Relaxed crystal structures

WFeSi (F-43m), relaxed in r2SCAN:
{"group": "F-43m", "cell": {"a": 5.508}, "sites": [["W", "4a", 0, 0, 0], ["Fe", "4c", 0.25, 0.25, 0.25], ["Si", "4b", 0.5, 0.5, 0.5]]}

LiAlSi (F-43m), relaxed in r2SCAN:
{"group": "F-43m", "cell": {"a": 5.925}, "sites": [["Li", "4a", 0, 0, 0], ["Al", "4c", 0.25, 0.25, 0.25], ["Si", "4b", 0.5, 0.5, 0.5]]}

LiGaSi (F-43m), relaxed in HSEsol:
{"group": "F-43m", "cell": {"a": 5.823}, "sites": [["Li", "4a", 0, 0, 0], ["Si", "4c", 0.25, 0.25, 0.25], ["Ga", "4b", 0.5, 0.5, 0.5]]}
